Relaxed structures: Au(001) on Al2O3(11−20) (corundum structure)

The metal film is strained to fit the substrate, and the learned potential PET-MAD placed it. DFT then relaxed the substrate's upper half and the film's two nearest planes, with the rest of the film rigid.

The substrate's slab alone (32 Al and 48 O atoms), relaxed in r2SCAN+rVV10:
80
Lattice="-6.4652 5.094 0 -7.5065 -5.094 0 0 0 28.6535" pbc="T T F"
O -8.734 -0.003 5.5
O -1.748 -0.003 5.5
O -6.476 -1.809 5.753
O -10.989 1.808 5.752
O -4.003 1.808 5.752
O -5.955 3.285 5.753
Al -8.089 -1.332 6.388
Al -9.378 1.327 6.387
Al -2.392 1.327 6.387
Al -7.568 3.762 6.388
Al -6.262 -3.488 6.475
Al -11.724 -1.608 6.476
Al -4.738 -1.608 6.476
Al -5.741 1.606 6.475
O -8.024 -3.317 7.043
O -9.964 -1.778 7.046
O -2.978 -1.778 7.046
O -7.503 1.777 7.043
O -12.226 0 7.277
O -5.24 0 7.277
O -5.5 -2.547 7.971
O -4.98 2.546 7.971
O -7.736 -0.761 8.097
O -9.729 0.761 8.097
O -2.744 0.761 8.097
O -7.215 4.333 8.097
Al -8.445 -4.03 8.76
Al -9.541 -1.064 8.76
Al -2.555 -1.064 8.76
Al -6.073 -1.021 8.82
Al -11.392 1.021 8.821
Al -4.406 1.021 8.821
Al -7.925 1.064 8.76
Al -5.553 4.073 8.82
O -6.75 -4.314 9.521
O -11.235 -0.78 9.521
O -4.249 -0.781 9.521
O -6.23 0.78 9.521
O -8.993 -2.547 9.713
O -8.472 2.547 9.713
O -8.732 0 10.282
O -1.747 0 10.282
O -6.49 -1.76 10.479
O -10.975 1.76 10.479
O -3.99 1.76 10.479
O -5.969 3.334 10.479
Al -6.334 -3.57 11.158
Al -11.652 -1.524 11.157
Al -8.186 -1.483 11.224
Al -4.666 -1.524 11.157
Al -9.279 1.482 11.224
Al -5.813 1.524 11.158
Al -2.293 1.482 11.224
Al -7.666 3.611 11.224
O -7.997 -3.309 11.88
O -9.989 -1.786 11.88
O -3.003 -1.786 11.88
O -7.476 1.785 11.88
O -12.226 0 12.009
O -5.24 0 12.009
O -5.5 -2.548 12.713
O -4.979 2.546 12.713
O -7.764 -0.77 12.94
O -9.702 0.769 12.938
O -2.716 0.769 12.938
O -7.243 4.324 12.94
Al -6.001 -0.942 13.507
Al -11.463 0.941 13.506
Al -4.478 0.941 13.506
Al -5.481 4.152 13.507
Al -8.348 -3.88 13.594
Al -9.637 -1.217 13.595
Al -2.651 -1.217 13.595
Al -7.828 1.214 13.594
O -6.737 -4.359 14.23
O -11.248 -0.736 14.23
O -4.262 -0.736 14.23
O -6.217 0.735 14.23
O -8.993 -2.549 14.48
O -8.472 2.545 14.48

The strained film alone (36 Au atoms), relaxed in r2SCAN+rVV10:
36
Lattice="-6.4652 5.094 0 -7.5065 -5.094 0 0 0 28.6535" pbc="T T F"
Au -8.867 -3.178 16.457
Au -4.928 -2.612 16.457
Au -11.022 -1.48 16.457
Au -7.083 -0.914 16.457
Au -3.144 -0.348 16.457
Au -13.177 0.218 16.457
Au -9.238 0.784 16.457
Au -5.299 1.35 16.457
Au -7.454 3.048 16.457
Au -6.897 -2.893 18.605
Au -9.052 -1.196 18.605
Au -5.113 -0.629 18.605
Au -1.174 -0.064 18.605
Au -11.207 0.502 18.605
Au -7.268 1.069 18.605
Au -3.329 1.634 18.605
Au -9.423 2.766 18.605
Au -5.485 3.332 18.605
Au -8.864 -3.173 20.771
Au -4.925 -2.607 20.771
Au -11.019 -1.475 20.771
Au -7.08 -0.909 20.771
Au -3.141 -0.343 20.771
Au -13.174 0.223 20.771
Au -9.235 0.788 20.771
Au -5.296 1.355 20.771
Au -7.451 3.053 20.771
Au -6.894 -2.89 22.821
Au -9.05 -1.192 22.821
Au -5.111 -0.626 22.821
Au -1.172 -0.06 22.821
Au -11.204 0.506 22.821
Au -7.266 1.072 22.821
Au -3.327 1.638 22.821
Au -9.421 2.769 22.821
Au -5.482 3.336 22.821
